Relaxed point defects in BaV2SeO8 (Pnma)

Each is one defect in a periodic cell, named by the atoms that it adds and removes. Nearby atoms may have rearranged, and its site needn't be the most stable one. Unless it was free, the lattice is the bulk crystal's, which may come from another functional.

One O vacancy (Ba8O63Se8V16, charge +2), loosely relaxed in r2SCAN:
95
Lattice="0 5.3655 -9.0204 0 -5.3655 -9.0204 -14.0513 0 0" pbc="T T T"
O -4.354 0.071 -17.327
O -1.613 -0.017 -17.186
O -6.869 -1.313 -15.687
Se -8.517 -1.356 -15.582
Ba -5.961 1.342 -15.318
O -3.2 1.34 -15.246
O -4.417 -1.434 -14.47
O -8.684 0.035 -14.479
O -11.33 0.102 -14.272
O -0.714 1.341 -14.261
V -10.021 1.343 -13.979
V -2.3 1.34 -13.835
V -11.822 -1.307 -13.26
V -4.074 -1.325 -12.901
O -13.405 -1.302 -12.824
O -2.764 -0.075 -12.841
O -2.765 2.755 -12.84
O -2.819 -2.635 -12.748
O -5.509 0.03 -12.634
O -5.508 2.65 -12.632
O -5.64 -2.728 -12.513
O -9.769 1.344 -12.389
Ba -8.138 -1.147 -11.85
O -10.924 -1.289 -11.836
Se -5.576 1.339 -11.472
O -7.223 1.339 -11.246
Se -12.629 -4.022 -11.093
O -7.372 -4.023 -11.067
O -0.233 -4.026 -11.101
O -0.148 1.341 -11.04
Se -12.553 1.345 -10.91
Ba -1.137 -1.331 -10.779
Ba -1.137 4.012 -10.778
O -3.953 -1.327 -10.715
O -3.953 4.008 -10.714
O -2.806 -4.024 -10.07
O -2.778 1.341 -10.034
O -12.404 -2.715 -9.945
O -9.637 -2.646 -9.902
O -12.401 0.015 -9.753
O -12.407 2.676 -9.755
V -8.633 -4.023 -9.703
O -6.432 -1.428 -9.706
O -9.705 -0.105 -9.686
O -9.71 2.787 -9.686
O -6.432 4.109 -9.706
V -11.034 -1.365 -9.588
V -11.035 4.052 -9.587
V -4.841 -1.348 -9.274
V -4.841 4.03 -9.273
V -9.3 1.342 -8.705
V -3.019 -4.025 -8.475
V -3.046 1.34 -8.446
O -4.352 -2.753 -8.306
O -4.382 0.074 -8.306
O -4.38 2.608 -8.305
O -7.968 -4.021 -8.216
O -1.61 -2.67 -8.165
O -7.731 1.344 -8.235
O -1.631 -0.028 -8.139
O -1.63 2.707 -8.137
O -11.195 -1.576 -7.999
O -11.196 4.259 -7.997
Ba -12.999 -4.023 -7.291
O -10.228 1.34 -7.3
Ba -13.024 1.342 -7.164
Se -1.469 -1.352 -7.006
Se -1.471 4.033 -7.005
O -13.865 -1.351 -6.891
O -13.867 4.035 -6.89
O -6.869 -1.366 -6.666
Se -8.517 -1.325 -6.562
Ba -5.94 1.342 -6.246
O -3.176 1.339 -6.18
O -8.681 -2.717 -5.459
O -4.418 -1.252 -5.448
O -8.649 -0.047 -5.373
O -8.646 2.729 -5.376
O -11.324 -2.777 -5.255
O -11.382 0.069 -5.191
O -11.377 2.621 -5.193
V -10.058 1.342 -5.06
O -0.721 1.34 -5.117
V -2.317 1.34 -4.734
V -11.822 -1.374 -4.24
V -4.075 -1.36 -3.879
O -13.405 -1.386 -3.804
O -2.819 -0.05 -3.726
O -5.64 0.046 -3.491
O -9.764 1.343 -3.476
Ba -8.136 -1.537 -2.827
O -10.924 -1.389 -2.816
Se -5.622 1.343 -2.386
O -12.397 0.041 -0.921
O -9.632 -0.038 -0.878

One O vacancy (Ba8O63Se8V16, charge +1, atomic moments summing to 1 μB), loosely relaxed in r2SCAN:
95
Lattice="0 5.3655 -9.0204 0 -5.3655 -9.0204 -14.0513 0 0" pbc="T T T"
O -4.347 0.068 -17.322
O -1.61 -0.014 -17.176
O -6.86 -1.308 -15.694
Se -8.512 -1.353 -15.586
Ba -5.983 1.343 -15.33
O -3.208 1.341 -15.243
O -4.41 -1.437 -14.475
O -8.669 0.032 -14.47
O -11.317 0.102 -14.266
O -0.713 1.341 -14.282
V -10.012 1.343 -13.977
V -2.294 1.341 -13.837
V -11.824 -1.306 -13.26
V -4.068 -1.331 -12.904
O -2.802 -2.636 -12.758
O -13.411 -1.293 -12.837
O -2.755 -0.075 -12.845
O -2.757 2.755 -12.844
O -5.503 0.029 -12.641
O -5.503 2.65 -12.639
O -5.629 -2.727 -12.519
O -9.758 1.344 -12.386
O -10.93 -1.298 -11.838
Ba -8.172 -1.144 -11.816
Se -5.563 1.338 -11.482
O -7.208 1.34 -11.248
Se -12.663 -4.023 -11.076
O -7.364 -4.023 -11.082
O -0.273 -4.026 -11.15
O -0.162 1.341 -11.037
Se -12.56 1.343 -10.871
Ba -1.085 -1.328 -10.775
Ba -1.085 4.009 -10.775
O -3.94 -1.329 -10.715
O -3.941 4.011 -10.714
O -2.804 -4.024 -10.062
O -2.778 1.342 -10.03
O -12.488 -2.704 -9.944
O -9.653 -2.669 -9.911
V -8.624 -4.023 -9.698
O -6.423 -1.451 -9.715
O -9.697 -0.095 -9.672
O -12.433 0.008 -9.737
O -12.439 2.682 -9.74
O -9.703 2.775 -9.673
O -6.423 4.133 -9.715
V -11.035 -1.399 -9.562
V -11.035 4.083 -9.561
V -4.835 -1.353 -9.278
V -4.835 4.035 -9.277
V -9.308 1.341 -8.704
V -3.013 -4.025 -8.468
V -3.049 1.341 -8.443
O -4.345 -2.751 -8.301
O -4.391 0.075 -8.312
O -4.39 2.608 -8.311
O -7.977 -4.021 -8.197
O -1.607 -2.671 -8.155
O -7.725 1.344 -8.235
O -1.643 -0.033 -8.135
O -1.642 2.714 -8.133
O -11.19 -1.632 -7.97
O -11.191 4.314 -7.969
Ba -12.953 -4.023 -7.323
O -10.226 1.34 -7.278
Ba -12.981 1.343 -7.201
Se -1.469 -1.352 -6.998
Se -1.47 4.034 -6.997
O -13.867 -1.343 -6.885
O -13.869 4.028 -6.884
O -6.86 -1.37 -6.673
Se -8.511 -1.328 -6.565
Ba -5.974 1.342 -6.26
O -3.188 1.339 -6.185
O -8.665 -2.715 -5.451
O -4.411 -1.249 -5.453
O -8.639 -0.054 -5.374
O -8.635 2.736 -5.376
O -11.311 -2.778 -5.248
O -11.385 0.066 -5.193
O -0.721 1.34 -5.155
O -11.38 2.623 -5.196
V -10.063 1.343 -5.082
V -2.31 1.339 -4.745
V -11.823 -1.374 -4.239
V -4.07 -1.355 -3.882
O -13.411 -1.394 -3.816
O -2.803 -0.051 -3.736
O -5.629 0.046 -3.496
O -9.754 1.343 -3.499
Ba -8.171 -1.539 -2.793
O -10.93 -1.381 -2.818
Se -5.622 1.343 -2.391
O -12.483 0.028 -0.92
O -9.65 -0.016 -0.887

One Ba vacancy (Ba7O64Se8V16, charge -2), loosely relaxed in r2SCAN:
95
Lattice="0 5.3655 -9.0204 0 -5.3655 -9.0204 -14.0513 0 0" pbc="T T T"
O -4.351 0.086 -17.34
O -1.64 -0.069 -17.22
O -6.784 -1.373 -15.708
Se -8.438 -1.325 -15.541
Ba -5.905 1.341 -15.325
O -3.106 1.34 -15.26
O -4.269 -1.337 -14.54
O -8.524 -0.027 -14.396
O -11.291 0.033 -14.226
O -0.655 1.341 -14.17
V -10.074 1.341 -14.139
V -2.226 1.339 -13.805
V -11.815 -1.353 -13.265
V -4.009 -1.337 -12.948
O -2.692 -2.622 -12.809
O -13.401 -1.316 -12.816
O -2.702 -0.077 -12.801
O -2.706 2.751 -12.798
O -5.443 -2.708 -12.665
O -5.449 0.021 -12.658
O -5.452 2.66 -12.654
O -9.723 1.338 -12.553
O -10.907 -1.354 -11.849
Ba -8.17 -1.313 -11.761
Se -5.585 1.339 -11.509
O -7.236 1.338 -11.365
O -0.189 -4.026 -11.179
O -0.251 1.341 -11.133
Se -12.589 -4.023 -10.994
Se -12.647 1.343 -11.034
Ba -1.084 -1.378 -10.758
Ba -1.086 4.058 -10.755
O -3.877 -1.355 -10.716
O -3.878 4.034 -10.715
O -2.738 -4.028 -10.054
O -2.799 1.341 -10.076
O -12.475 -2.662 -9.908
O -12.487 0.027 -9.892
O -12.491 2.661 -9.894
O -6.375 -1.373 -9.761
O -6.377 4.054 -9.76
O -9.744 -2.615 -9.691
O -9.738 -0.071 -9.749
O -9.74 2.747 -9.75
V -11.081 -1.363 -9.551
V -11.078 4.044 -9.551
V -4.793 -1.365 -9.294
V -4.794 4.043 -9.293
V -9.277 1.339 -8.771
V -9.257 -4.024 -8.708
V -2.944 -4.027 -8.452
V -3.023 1.339 -8.482
O -7.642 -4.021 -8.368
O -7.683 1.34 -8.352
O -4.35 -2.774 -8.32
O -4.38 0.071 -8.324
O -4.383 2.605 -8.325
O -1.639 -2.618 -8.203
O -1.672 -0.026 -8.17
O -1.675 2.705 -8.167
O -11.287 -1.258 -7.968
O -11.284 3.939 -7.968
Ba -12.922 1.337 -7.267
O -10.152 1.34 -7.325
O -10.045 -4.024 -7.238
Se -1.421 -1.348 -7.01
Se -1.421 4.026 -7.006
O -13.845 -1.233 -6.922
O -13.844 3.91 -6.928
O -6.782 -1.312 -6.686
Se -8.436 -1.353 -6.52
Ba -5.933 1.34 -6.298
O -3.179 1.337 -6.194
O -4.269 -1.351 -5.517
O -8.531 -2.651 -5.374
O -8.594 -0.019 -5.38
O -8.6 2.707 -5.379
O -11.298 -2.723 -5.2
O -11.351 0.08 -5.227
O -0.672 1.343 -5.241
O -11.356 2.597 -5.227
V -10.017 1.342 -5.086
V -2.253 1.339 -4.789
V -11.815 -1.333 -4.242
V -4.008 -1.35 -3.925
O -13.4 -1.364 -3.789
O -2.687 -0.069 -3.79
O -5.441 0.023 -3.644
O -9.768 1.34 -3.494
O -10.905 -1.33 -2.826
Ba -8.169 -1.372 -2.742
Se -5.613 1.34 -2.5
O -7.269 1.34 -2.411
O -12.469 -0.014 -0.884
O -9.739 -0.072 -0.669

One V vacancy (Ba8O64Se8V15, charge -5), loosely relaxed in r2SCAN:
95
Lattice="0 5.3655 -9.0204 0 -5.3655 -9.0204 -14.0513 0 0" pbc="T T T"
O -4.385 0.06 -17.381
O -1.669 -0.028 -17.214
Se -8.445 -1.3 -15.394
Ba -6.142 1.343 -15.396
O -3.285 1.343 -15.275
O -4.228 -1.399 -14.657
O -0.759 1.337 -14.426
O -8.245 -0.147 -14.182
O -11.939 -0.016 -13.989
V -2.307 1.342 -13.895
V -11.904 -1.431 -13.158
V -3.992 -1.388 -13.065
O -2.609 -2.601 -12.915
O -2.644 -0.09 -12.9
O -2.633 2.778 -12.903
O -13.469 -1.893 -12.758
O -5.296 0.023 -12.79
O -5.285 2.643 -12.793
O -5.333 -2.732 -12.737
O -11.044 -1.202 -11.673
Ba -8.399 -1.057 -11.649
Se -5.387 1.335 -11.643
Ba -8.4 3.734 -11.645
O -7.017 1.341 -11.474
O -13.981 1.335 -11.271
O -0.444 -4.025 -11.092
Se -12.818 -4.017 -11.006
Se -12.332 1.343 -10.93
O -3.799 -1.361 -10.769
Ba -0.996 -1.294 -10.823
O -3.798 4.036 -10.768
Ba -0.991 3.978 -10.822
O -9.509 1.341 -10.721
O -2.855 -4.026 -10.086
O -2.705 1.339 -10.13
O -6.323 -1.391 -9.955
O -6.323 4.082 -9.954
O -12.672 -2.704 -9.874
O -9.884 -2.741 -9.878
O -12.367 0.07 -9.706
O -12.379 2.624 -9.715
V -11.081 -1.419 -9.444
V -4.782 -1.36 -9.396
V -4.781 4.038 -9.394
V -11.083 4.106 -9.445
O -9.649 -0.479 -9.22
O -9.662 3.155 -9.221
V -9.206 1.339 -8.96
V -9.21 -4.022 -8.87
O -7.553 -4.014 -8.606
O -7.58 1.346 -8.618
V -3.055 -4.025 -8.491
V -3.028 1.339 -8.545
O -4.393 -2.752 -8.364
O -4.388 0.088 -8.44
O -4.395 2.585 -8.443
O -1.675 -2.651 -8.196
O -1.684 -0.04 -8.229
O -1.691 2.725 -8.233
O -11.505 -1.599 -7.876
O -11.51 4.284 -7.877
O -9.967 -4.024 -7.408
O -10.068 1.34 -7.424
Ba -12.676 1.348 -7.162
Ba -12.671 -4.021 -7.092
Se -1.503 -1.335 -7.048
Se -1.507 4.017 -7.049
O -13.921 -1.295 -6.92
O -6.853 -1.287 -6.929
O -13.925 3.971 -6.917
O -6.851 3.975 -6.933
Se -8.446 -1.38 -6.367
Ba -6.085 1.342 -6.424
O -3.198 1.342 -6.286
O -4.229 -1.286 -5.634
O -8.413 0.071 -5.353
O -0.689 1.333 -5.414
O -8.41 2.614 -5.358
O -8.243 -2.534 -5.157
O -11.133 0.013 -5.235
O -11.126 2.684 -5.238
O -11.913 -2.665 -4.972
V -9.903 1.345 -5.033
V -2.238 1.341 -4.889
V -11.899 -1.25 -4.139
V -3.993 -1.299 -4.042
O -2.622 -0.075 -3.887
O -13.469 -0.806 -3.742
O -5.348 0.031 -3.711
O -9.763 1.346 -3.43
O -11.04 -1.472 -2.652
O -7.28 1.346 -2.598
Se -5.648 1.336 -2.56
O -12.661 0.038 -0.851
O -9.868 0.052 -0.851

One V vacancy (Ba8O64Se8V15, charge -3), loosely relaxed in r2SCAN:
95
Lattice="0 5.3655 -9.0204 0 -5.3655 -9.0204 -14.0513 0 0" pbc="T T T"
O -4.355 0.093 -17.382
O -1.638 -0.051 -17.235
O -8.479 0.73 -16.406
O -6.871 -1.169 -15.72
Se -8.534 -1.025 -15.618
O -3.157 1.342 -15.276
Ba -5.936 1.396 -15.298
O -4.261 -1.319 -14.612
O -0.637 1.348 -14.428
O -8.728 -0.177 -14.093
O -11.447 0.13 -14.128
V -10.008 1.337 -13.945
V -2.19 1.342 -13.892
V -11.834 -1.358 -13.262
V -3.991 -1.317 -13.023
O -2.683 -2.608 -12.873
O -13.454 -1.486 -12.945
O -2.627 -0.076 -12.903
O -2.638 2.756 -12.905
O -5.397 -2.696 -12.72
O -5.36 0.047 -12.707
O -5.364 2.652 -12.687
O -9.749 1.327 -12.339
O -11.03 -1.31 -11.79
Ba -8.286 -1.465 -11.669
O -7.217 1.336 -11.466
Se -5.578 1.338 -11.533
O -0.178 1.361 -11.318
Se -12.683 -4.025 -11.039
Se -12.588 1.353 -10.924
Ba -0.99 3.989 -10.864
O -3.811 -1.325 -10.762
Ba -0.991 -1.291 -10.833
O -3.826 4.023 -10.761
O -2.74 -4.026 -10.096
O -2.752 1.337 -10.063
O -12.631 -2.703 -9.901
O -9.874 -2.631 -9.782
O -6.313 -1.343 -9.825
O -12.586 0.03 -9.81
O -12.57 2.661 -9.787
O -6.326 4.027 -9.784
O -9.756 -0.051 -9.687
O -9.742 2.8 -9.655
V -11.017 -1.479 -9.547
V -11.045 4.187 -9.542
V -4.742 -1.341 -9.351
V -4.745 4.032 -9.341
V -9.256 1.359 -8.766
V -2.968 -4.028 -8.504
V -3.013 1.339 -8.471
O -7.622 1.359 -8.452
O -4.346 -2.764 -8.366
O -4.36 0.078 -8.346
O -4.346 2.618 -8.341
O -1.633 -2.645 -8.213
O -1.64 -0.031 -8.157
O -1.629 2.701 -8.167
O -11.319 -1.488 -7.928
O -11.291 4.252 -7.91
Ba -12.59 -4.023 -7.325
O -10.053 1.328 -7.276
Ba -12.74 1.306 -7.233
O -13.829 -1.357 -6.975
Se -1.421 -1.359 -7.032
O -13.819 4.03 -6.977
Se -1.41 4.024 -7.037
O -9.674 -3.989 -6.907
O -6.983 -1.533 -6.825
Se -8.583 -1.443 -6.348
Ba -6.099 1.399 -6.345
O -3.233 1.343 -6.227
O -4.285 -1.378 -5.593
O -0.708 1.349 -5.385
O -8.496 2.598 -5.359
O -8.442 -0.021 -5.329
O -11.295 -2.748 -5.215
O -11.206 0.069 -5.203
O -11.218 2.646 -5.205
O -8.538 -2.593 -5.026
V -9.791 1.453 -5.026
V -2.261 1.342 -4.849
V -11.795 -1.294 -4.284
V -4.003 -1.361 -4.005
O -13.425 -1.219 -3.971
O -2.671 -0.088 -3.87
O -5.381 0.034 -3.713
O -9.665 1.359 -3.408
O -11.014 -1.387 -2.802
Ba -8.293 -1.211 -2.604
Se -5.464 1.347 -2.555
O -7.092 1.336 -2.278
O -0.277 1.356 -2.303
O -12.675 0.002 -0.895
O -9.964 0.009 -0.839

One V vacancy (Ba8O64Se8V15, charge -4, atomic moments summing to 0.8 μB), loosely relaxed in r2SCAN:
95
Lattice="0 5.3655 -9.0204 0 -5.3655 -9.0204 -14.0513 0 0" pbc="T T T"
O -4.387 0.062 -17.357
O -1.663 -0.028 -17.193
Se -8.418 -1.3 -15.445
Ba -6.124 1.341 -15.318
O -3.267 1.344 -15.246
O -4.265 -1.353 -14.587
O -0.745 1.333 -14.379
O -8.274 -0.155 -14.225
O -11.938 -0.016 -14.011
V -2.298 1.341 -13.862
V -11.889 -1.432 -13.19
V -4.005 -1.359 -12.998
O -2.651 -2.605 -12.87
O -2.665 -0.079 -12.855
O -2.647 2.769 -12.861
O -5.377 -2.729 -12.693
O -13.448 -1.864 -12.726
O -5.356 0.014 -12.678
O -5.338 2.638 -12.685
Ba -8.293 -1.319 -11.801
O -10.961 -1.238 -11.737
O -7.228 1.339 -11.549
Se -5.585 1.33 -11.548
O -0.032 1.339 -11.193
Se -12.767 -4.017 -11.034
O -0.388 -4.024 -11.039
Se -12.407 1.347 -11.004
Ba -1.012 -1.304 -10.798
Ba -1.011 3.991 -10.796
O -3.808 -1.366 -10.726
O -9.856 1.363 -10.717
O -3.808 4.038 -10.726
O -2.842 -4.027 -10.062
O -2.744 1.339 -10.102
O -12.569 -2.702 -9.901
O -9.806 -2.727 -9.871
O -6.334 -1.343 -9.924
O -6.335 4.039 -9.924
O -12.345 0.066 -9.788
O -12.36 2.635 -9.795
V -11.03 -1.403 -9.554
V -11.036 4.095 -9.555
V -4.794 -1.351 -9.356
O -9.547 -0.412 -9.438
O -9.563 3.082 -9.445
V -4.794 4.029 -9.356
V -9.23 1.334 -8.917
V -9.183 -4.022 -8.838
O -7.611 1.344 -8.575
O -7.541 -4.012 -8.512
V -3.061 -4.025 -8.471
V -3.03 1.341 -8.512
O -4.366 0.077 -8.382
O -4.379 2.593 -8.388
O -4.4 -2.758 -8.343
O -1.675 -2.643 -8.177
O -1.657 -0.02 -8.188
O -1.669 2.714 -8.196
O -11.388 -1.521 -7.97
O -11.388 4.207 -7.97
O -10.007 -4.024 -7.417
O -10.101 1.34 -7.449
Ba -12.754 1.344 -7.211
Ba -12.667 -4.019 -7.113
O -13.88 -1.314 -6.951
Se -1.471 -1.335 -7.034
O -13.88 3.988 -6.952
Se -1.471 4.022 -7.035
O -6.811 -1.264 -6.925
O -6.812 3.955 -6.927
Se -8.418 -1.382 -6.425
Ba -6.063 1.342 -6.396
O -3.218 1.344 -6.241
O -4.265 -1.334 -5.566
O -8.451 0.07 -5.396
O -0.706 1.332 -5.371
O -8.445 2.61 -5.401
O -11.17 0.026 -5.292
O -11.159 2.672 -5.293
O -8.271 -2.53 -5.207
V -9.936 1.344 -5.078
O -11.911 -2.662 -4.993
V -2.261 1.341 -4.847
V -11.89 -1.244 -4.172
V -4.006 -1.334 -3.977
O -2.671 -0.069 -3.843
O -13.456 -0.833 -3.713
O -5.397 0.015 -3.666
O -9.771 1.344 -3.47
Ba -8.297 -1.381 -2.777
O -10.966 -1.42 -2.715
O -7.274 1.341 -2.517
Se -5.627 1.329 -2.529
O -12.558 0.038 -0.874
O -9.784 0.033 -0.839

One V vacancy (Ba8O64Se8V15, charge -2, atomic moments summing to 0.8 μB), loosely relaxed in r2SCAN:
95
Lattice="0 5.3655 -9.0204 0 -5.3655 -9.0204 -14.0513 0 0" pbc="T T T"
O -4.352 0.083 -17.366
O -1.625 -0.049 -17.205
O -8.565 0.792 -16.63
O -6.849 -1.25 -15.673
Se -8.504 -1.277 -15.488
Ba -5.943 1.34 -15.304
O -3.179 1.336 -15.257
O -4.262 -1.329 -14.598
O -0.656 1.348 -14.397
O -8.665 -0.126 -14.156
O -11.364 0.137 -14.214
V -9.966 1.331 -13.943
V -2.214 1.337 -13.87
V -11.835 -1.308 -13.292
O -13.448 -1.388 -12.96
V -4.002 -1.332 -13.008
O -2.691 -2.615 -12.858
O -2.641 -0.082 -12.885
O -2.664 2.746 -12.876
O -5.412 -2.701 -12.706
O -5.372 0.045 -12.703
O -5.398 2.655 -12.676
O -9.78 1.34 -12.345
O -11.02 -1.272 -11.836
Ba -8.259 -1.45 -11.624
O -7.239 1.321 -11.462
Se -5.596 1.335 -11.531
O -0.19 1.385 -11.276
Se -12.675 -4 -11.045
Se -12.599 1.38 -10.914
O -3.823 -1.335 -10.752
Ba -1.011 -1.277 -10.831
O -3.84 4.025 -10.753
Ba -1.009 4.01 -10.843
O -2.733 -4.042 -10.076
O -2.741 1.332 -10.063
O -12.646 -2.671 -9.913
O -9.91 -2.626 -9.823
O -6.317 -1.338 -9.784
O -12.566 0.045 -9.812
O -12.546 2.69 -9.78
O -6.331 4.006 -9.75
O -9.747 -0.049 -9.67
O -9.738 2.794 -9.646
V -11.033 -1.464 -9.542
V -11.026 4.211 -9.541
V -4.739 -1.343 -9.332
V -4.744 4.023 -9.326
V -9.27 1.364 -8.743
V -2.971 -4.034 -8.487
V -2.99 1.339 -8.47
O -4.339 -2.769 -8.351
O -7.645 1.36 -8.391
O -4.329 0.068 -8.33
O -4.321 2.612 -8.329
O -1.617 -2.656 -8.192
O -1.609 -0.033 -8.157
O -1.599 2.694 -8.16
O -11.313 -1.498 -7.92
O -11.242 4.337 -7.912
Ba -12.713 -4.001 -7.33
Ba -12.808 1.306 -7.281
O -10.089 1.346 -7.252
O -9.597 -3.914 -7.104
Se -1.429 -1.358 -7.022
O -13.805 4.03 -6.963
Se -1.4 4.014 -7.021
O -13.835 -1.362 -6.933
O -6.922 -1.491 -6.782
Se -8.541 -1.387 -6.399
Ba -6.008 1.342 -6.338
O -3.198 1.337 -6.221
O -4.29 -1.376 -5.574
O -8.51 2.658 -5.359
O -8.473 -0.007 -5.331
O -0.683 1.353 -5.346
O -11.266 -2.763 -5.249
O -11.239 0.07 -5.223
O -11.254 2.653 -5.218
O -8.556 -2.615 -5.127
V -9.934 1.39 -5.06
V -2.244 1.34 -4.83
V -11.803 -1.343 -4.299
V -4.008 -1.361 -3.986
O -13.418 -1.293 -3.96
O -2.673 -0.09 -3.858
O -5.393 0.032 -3.697
O -9.693 1.36 -3.463
O -10.999 -1.401 -2.84
Ba -8.247 -1.252 -2.601
Se -5.485 1.343 -2.538
O -7.115 1.331 -2.269
O -0.265 1.36 -2.318
O -12.643 0.03 -0.901
O -9.92 -0.008 -0.896

One Se vacancy (Ba8O64Se7V16, charge -2), loosely relaxed in r2SCAN:
95
Lattice="0 5.3655 -9.0204 0 -5.3655 -9.0204 -14.0513 0 0" pbc="T T T"
O -4.07 -0.132 -17.346
O -1.435 0.177 -17.113
Ba -12.863 1.078 -16.136
Se -8.537 -1.308 -15.469
Ba -5.955 1.171 -15.461
O -3.133 1.49 -15.355
O -4.306 -1.23 -14.651
O -8.431 0.104 -14.436
O -11.113 -0.147 -14.239
O -0.737 1.15 -14.167
V -10.008 1.319 -14.04
V -2.321 1.442 -13.869
V -11.79 -1.435 -13.197
O -2.466 -2.385 -13.067
V -4.018 -1.341 -13.068
O -5.137 -2.949 -12.926
O -13.384 -1.17 -12.917
O -5.151 2.419 -12.924
O -2.952 0.141 -12.818
O -5.597 -0.181 -12.63
O -9.71 1.223 -12.454
O -10.988 -1.541 -11.727
Ba -8.274 -1.213 -11.569
Se -5.508 1.262 -11.632
O -7.108 -3.81 -11.456
O -7.126 1.549 -11.468
O -0.047 -3.734 -11.148
Se -12.477 -4.045 -10.855
O -3.834 -1.494 -10.863
Ba -0.977 -1.163 -10.875
O -3.878 3.897 -10.852
O -12.375 2.671 -10.165
O -2.688 -4.133 -10.148
O -2.566 1.266 -10.15
O -6.248 -1.102 -9.77
O -12.66 -0.385 -9.829
O -9.923 0.064 -9.69
O -6.282 4.224 -9.74
O -13.631 2.474 -9.561
O -9.598 2.886 -9.594
V -11.173 3.908 -9.569
O -12.206 -3.005 -9.492
O -9.558 -2.477 -9.519
V -4.684 -1.414 -9.401
V -11.284 -1.25 -9.413
V -4.711 3.931 -9.382
V -9.362 -3.983 -8.694
V -9.303 1.373 -8.711
V -2.978 -4.021 -8.563
V -2.924 1.352 -8.572
O -4.522 2.356 -8.58
O -4.523 -2.972 -8.545
O -7.757 -4.274 -8.365
O -1.871 -2.429 -8.405
O -4.034 -0.123 -8.36
O -7.695 1.159 -8.396
O -1.924 2.964 -8.343
O -1.408 0.145 -8.105
O -11.547 3.893 -7.988
O -11.32 -1.179 -7.784
Ba -12.884 1.194 -7.335
O -10.157 -3.951 -7.165
O -10.109 1.446 -7.213
Se -1.522 -1.294 -7.093
Se -1.604 4.13 -7.049
O -13.968 -1.606 -6.903
O -0.017 3.829 -6.764
O -6.89 -1.535 -6.66
O -6.902 3.813 -6.654
Se -8.53 -1.32 -6.462
Ba -5.925 1.172 -6.441
O -3.138 1.474 -6.351
O -4.306 -1.237 -5.639
O -8.453 0.102 -5.436
O -0.734 1.071 -5.259
O -8.795 -2.49 -5.175
O -11.153 -0.118 -5.224
O -8.822 2.888 -5.173
O -11.528 2.407 -5.072
O -11.509 -2.966 -5.049
V -10.041 1.319 -5.037
V -2.29 1.415 -4.887
V -11.785 -1.43 -4.189
O -2.491 -2.376 -3.998
V -4.047 -1.332 -4.05
O -13.371 -1.193 -3.833
O -2.97 0.143 -3.825
O -5.608 -0.171 -3.613
O -9.718 1.231 -3.454
O -10.889 -1.385 -2.771
Ba -8.222 -1.15 -2.596
Se -5.49 1.275 -2.612
Ba -1.071 -1.097 -1.85
O -12.693 -0.113 -0.891
O -10.026 0.085 -0.683

One Se vacancy (Ba8O64Se7V16, charge -3, atomic moments summing to 0.8 μB), loosely relaxed in r2SCAN:
95
Lattice="0 5.3655 -9.0204 0 -5.3655 -9.0204 -14.0513 0 0" pbc="T T T"
O -4.322 0.075 -17.338
O -1.604 -0.027 -17.167
O -6.783 -1.333 -15.702
Se -8.446 -1.328 -15.562
Ba -5.971 1.343 -15.342
O -3.14 1.34 -15.191
O -4.255 -1.349 -14.552
O -8.576 -0.033 -14.392
O -0.637 1.344 -14.281
O -11.353 0.067 -14.236
V -10.039 1.343 -14.141
V -2.205 1.341 -13.784
V -11.843 -1.349 -13.275
V -3.981 -1.348 -12.963
O -13.451 -1.383 -12.935
O -2.651 -2.615 -12.845
O -2.669 -0.086 -12.83
O -2.671 2.766 -12.828
O -5.395 -2.712 -12.657
O -5.398 0.025 -12.667
O -5.4 2.658 -12.666
O -9.742 1.343 -12.551
O -10.986 -1.398 -11.841
Ba -8.279 -1.374 -11.677
Se -5.593 1.34 -11.529
O -7.243 1.34 -11.437
O -0.123 -4.024 -11.263
O -0.692 1.342 -11.012
Se -12.543 -4.024 -10.931
Ba -0.898 -1.234 -10.769
Ba -0.898 3.918 -10.771
O -3.809 -1.346 -10.718
O -3.81 4.029 -10.718
O -2.732 -4.026 -10.056
O -2.778 1.34 -10.031
O -12.534 -2.731 -9.768
O -6.321 -1.359 -9.806
O -12.458 -0.148 -9.805
O -12.459 2.829 -9.813
O -6.322 4.043 -9.805
O -9.75 -2.641 -9.708
O -9.694 -0.082 -9.676
O -9.696 2.762 -9.682
V -11.225 -1.221 -9.467
V -11.226 3.902 -9.473
V -4.75 -1.349 -9.319
V -4.75 4.031 -9.319
V -9.295 -4.026 -8.762
V -9.251 1.343 -8.75
V -2.977 -4.025 -8.469
O -7.668 -4.027 -8.353
V -3.022 1.34 -8.442
O -4.322 -2.761 -8.319
O -4.356 0.065 -8.314
O -7.639 1.345 -8.344
O -4.356 2.615 -8.314
O -1.604 -2.658 -8.147
O -1.621 -0.028 -8.133
O -1.62 2.708 -8.134
O -11.279 -1.314 -7.839
O -11.282 3.991 -7.844
Ba -12.885 1.343 -7.506
Ba -12.838 -4.025 -7.258
O -10.145 -4.025 -7.251
O -10.128 1.344 -7.289
Se -1.431 -1.346 -6.993
Se -1.432 4.025 -6.993
O -13.835 -1.348 -6.919
O -13.835 4.028 -6.917
O -6.785 -1.348 -6.684
Se -8.447 -1.349 -6.543
Ba -5.983 1.342 -6.282
O -3.197 1.341 -6.204
O -4.255 -1.335 -5.531
O -8.58 -2.644 -5.372
O -8.573 -0.027 -5.4
O -0.67 1.34 -5.359
O -8.576 2.716 -5.399
O -11.355 -2.748 -5.216
O -11.346 0.07 -5.247
O -11.348 2.615 -5.244
V -10.051 1.344 -5.135
V -2.223 1.34 -4.822
V -11.844 -1.33 -4.257
O -13.452 -1.296 -3.917
V -3.982 -1.336 -3.942
O -2.651 -0.07 -3.825
O -5.395 0.029 -3.637
O -9.74 1.341 -3.546
O -10.986 -1.283 -2.823
Ba -8.278 -1.308 -2.658
Se -5.586 1.341 -2.497
O -7.238 1.342 -2.424
O -12.535 0.048 -0.749
O -9.751 -0.043 -0.689
